Relaxed structures from a DFT study of these cases:
- a 2-atom Ag cluster on bare TiN(111), ending in Ti
- a single Ag adatom on bare TiN(111), ending in Ti
- a 3-atom Ag cluster on bare TiN(111), ending in Ti
- a 4-atom Ag cluster on bare TiN(111), ending in Ti
- a 5-atom Ag cluster on bare TiN(111), ending in Ti
- a 6-atom Ag cluster on bare TiN(111), ending in Ti

They can include metastable forms and reference structures, such as a clean host or a free molecule. Learned potentials proposed many of the starting structures, and made any amorphous part.

A slab (Ag6N36O12Ti48, net moment 4.7 μB), relaxed in RPBE with the first 48 atoms held:
102
Lattice="10.3475 0 0 -5.1737 8.9612 0 0 0 26.7" pbc="T T F"
O 1.725 0 2
O 6.898 0 2
O -0.862 1.494 2
O 4.311 1.494 2
O 1.725 2.987 2
O 6.898 2.987 2
O -0.862 4.481 2
O 4.311 4.481 2
O -3.449 5.974 2
O 1.725 5.974 2
O -0.862 7.468 2
O 4.311 7.468 2
Ti 3.449 0 2.95
Ti 8.623 0 2.95
Ti 0.862 1.494 2.95
Ti 6.036 1.494 2.95
Ti -1.725 2.987 2.95
Ti 3.449 2.987 2.95
Ti 0.862 4.481 2.95
Ti 6.036 4.481 2.95
Ti -1.725 5.974 2.95
Ti 3.449 5.974 2.95
Ti -4.312 7.468 2.95
Ti 0.862 7.468 2.95
N 0 0 4.17
N 5.174 0 4.17
N 2.587 1.494 4.17
N 7.761 1.494 4.17
N 0 2.987 4.17
N 5.174 2.987 4.17
N -2.587 4.481 4.17
N 2.587 4.481 4.17
N 0 5.974 4.17
N 5.174 5.974 4.17
N -2.587 7.468 4.17
N 2.587 7.468 4.17
Ti 1.725 0 5.389
Ti 6.898 0 5.389
Ti -0.862 1.494 5.389
Ti 4.311 1.494 5.389
Ti 1.725 2.987 5.389
Ti 6.898 2.987 5.389
Ti -0.862 4.481 5.389
Ti 4.311 4.481 5.389
Ti -3.449 5.974 5.389
Ti 1.725 5.974 5.389
Ti -0.862 7.468 5.389
Ti 4.311 7.468 5.389
N 8.624 0.003 6.661
N 0.862 1.494 6.658
N 6.036 1.49 6.662
N 3.451 2.984 6.658
N 8.62 2.988 6.66
N 0.859 4.481 6.658
N 6.036 4.481 6.661
N -1.728 5.973 6.662
N 3.451 5.978 6.662
N -4.309 7.47 6.661
N 0.862 7.468 6.661
N -1.723 8.959 6.66
Ti 0.003 0.006 7.921
Ti 2.58 1.49 7.914
Ti 7.757 1.494 7.926
Ti 0.001 2.98 7.914
Ti 5.183 2.983 7.914
Ti 2.586 4.479 7.906
Ti 7.757 4.483 7.925
Ti -0.008 5.98 7.914
Ti 5.18 5.976 7.915
Ti -2.585 7.465 7.926
Ti 2.585 7.474 7.915
Ti 0.004 8.959 7.925
N 4.319 4.486 9.137
N 1.725 5.983 9.137
N 6.898 0.006 9.18
N 4.314 1.49 9.161
N 9.479 1.495 9.167
N 1.72 2.979 9.161
N 6.885 2.984 9.171
N -0.867 4.481 9.161
N -3.445 5.977 9.18
N -0.859 7.455 9.171
N 4.315 7.474 9.157
N -3.445 8.956 9.168
Ti 8.631 0.006 10.308
Ti 0.86 1.489 10.303
Ti 6.029 1.492 10.33
Ti 3.46 2.984 10.261
Ti 8.62 2.986 10.296
Ti 0.855 4.488 10.261
Ti 6.025 4.476 10.302
Ti -1.723 5.968 10.33
Ti 3.45 5.976 10.304
Ti -4.311 7.478 10.308
Ti 0.864 7.456 10.302
Ti -1.725 8.958 10.297
Ag 2.711 1.661 12.582
Ag 0.082 3.178 12.582
Ag 4.25 4.315 12.596
Ag 1.611 5.839 12.596
Ag 4.26 7.379 12.57
Ag 2.167 3.756 14.522
